Relaxed surfaces of LuPtP (P-6m2)

Miller indices refer to the conventional cell with roughly a = 4.0 Å, c = 3.8 Å. A slab's termination, or an adsorbate's site, needn't be the most stable one. Unless it was free, the lattice is the bulk crystal's, which may come from another functional.

A (10-11) slab (6 Lu, 6 P and 6 Pt atoms), relaxed in r2SCAN with the first 6 atoms held:
18
Lattice="4.0683 0 0 2.0342 5.1841 0 0 0 29.0241" pbc="T T F"
Pt 4.068 0.992 12.789
Lu 2.034 3.185 13.22
P 2.034 0.194 13.651
Pt 4.068 3.781 15.374
Lu 4.068 0.79 15.804
P 2.034 2.983 16.235
Pt 2.034 0.532 7.892
P 2.034 4.751 8.107
Lu 4.068 2.622 8.241
Pt 2.034 3.512 10.187
Lu 2.034 0.427 10.657
P 4.068 2.591 11.056
Pt 2.034 1.396 17.966
Lu 4.068 3.589 18.392
P 4.068 0.565 18.799
Pt 2.034 4.284 20.63
Lu 2.034 1.301 20.839
P 4.068 3.335 21.266

A (11-22) slab (20 Lu, 20 P and 20 Pt atoms), relaxed in r2SCAN:
60
Lattice="5.5689 0 0 0 14.0931 0 0 0 29.1307" pbc="T T F"
P 4.587 9.223 7.47
Lu 1.437 10.437 7.864
Pt 4.243 11.496 7.887
P 2.631 12.991 8.593
Pt 2.956 8.302 8.931
P 2.897 5.96 9.113
Lu 0.069 7.159 9.122
Lu 5.358 13.913 9.169
Pt 2.623 1.071 9.308
P 1.05 2.493 10.176
Pt 1.285 4.779 10.32
Lu 3.989 3.62 10.41
P 1.417 9.415 10.44
Pt 1.462 11.816 10.382
Lu 4.159 10.521 10.463
Lu 2.607 0.019 11.839
Pt 5.44 1.214 11.776
P 5.413 5.878 11.828
Lu 2.686 7.065 11.781
Pt 5.5 8.23 11.817
P 5.386 12.913 11.76
Lu 1.132 3.558 13.129
P 3.879 2.348 13.151
Pt 3.918 4.688 13.187
P 3.93 9.367 13.193
Lu 1.18 10.587 13.168
Pt 3.958 11.743 13.204
Lu 5.194 0.044 14.565
Pt 2.409 1.189 14.565
P 2.409 5.856 14.565
Lu 5.194 7.034 14.565
Pt 2.409 8.212 14.565
P 2.409 12.898 14.565
Pt 0.901 4.688 15.944
P 0.888 9.367 15.937
Pt 0.86 11.743 15.926
P 0.94 2.348 15.979
Lu 3.687 3.558 16.002
Lu 3.639 10.587 15.963
Lu 2.212 0.019 17.292
P 4.975 5.878 17.303
Lu 2.133 7.065 17.349
Pt 4.888 8.23 17.314
Pt 4.948 1.214 17.355
P 5.001 12.913 17.371
Lu 0.829 3.62 18.721
P 3.402 9.415 18.691
Lu 0.659 10.521 18.667
Pt 3.356 11.816 18.748
Pt 3.533 4.779 18.811
P 3.768 2.493 18.955
Pt 2.195 1.071 19.823
P 1.922 5.96 20.018
Lu 4.749 7.159 20.009
Lu 5.03 13.913 19.962
Pt 1.862 8.302 20.199
P 2.188 12.991 20.538
Pt 0.576 11.496 21.243
Lu 3.381 10.437 21.267
P 0.232 9.223 21.66

A (0001) slab (8 Lu, 8 P and 8 Pt atoms), relaxed in r2SCAN:
24
Lattice="4.0683 0 0 0 7.0465 0 0 0 30.4515" pbc="T T F"
Lu 0 6.887 8.057
P 2.034 1.257 9.133
Pt 0 2.322 9.55
P 0 4.643 9.518
Pt 2.034 5.898 9.744
Lu 2.034 3.496 11.37
Lu 0 0.05 11.464
P 2.034 1.205 13.225
Pt 2.034 5.895 13.337
Pt 0 2.365 13.39
P 0 4.711 13.353
Lu 0 0.026 15.219
Lu 2.034 3.549 15.232
P 2.034 1.187 17.098
Pt 0 2.371 17.115
Pt 2.034 5.888 17.061
P 0 4.728 17.227
Lu 2.034 3.573 18.988
Lu 0 7.019 19.081
Pt 0 2.374 20.708
P 2.034 1.119 20.934
Pt 2.034 5.846 20.902
P 0 4.78 21.319
Lu 2.034 3.364 22.395

A (10-10) slab (8 Lu, 8 P and 8 Pt atoms), relaxed in r2SCAN with the first 8 atoms held:
24
Lattice="5.5689 0 0 0.3752 5.5563 0 0 0 28.1586" pbc="T T F"
Pt 4.27 1.389 12.318
Pt 1.674 4.167 12.318
P 2.784 0 13.492
P 0.188 2.778 13.492
Lu 0 0 14.667
Lu 2.972 2.778 14.667
Pt 2.784 0 15.841
Pt 0.188 2.778 15.841
Lu 0 0 7.886
Lu 2.972 2.778 7.886
Pt 2.785 0 8.608
Pt 0.187 2.778 8.608
P 4.27 1.389 9.987
P 1.674 4.167 9.987
Lu 1.486 1.389 11.057
Lu 4.458 4.167 11.058
P 4.27 1.389 17.093
P 1.674 4.167 17.093
Lu 1.486 1.389 17.944
Lu 4.458 4.167 18.198
Pt 4.27 1.389 19.478
Pt 1.674 4.167 19.478
P 2.249 0.573 20.412
P 0.723 2.205 20.412
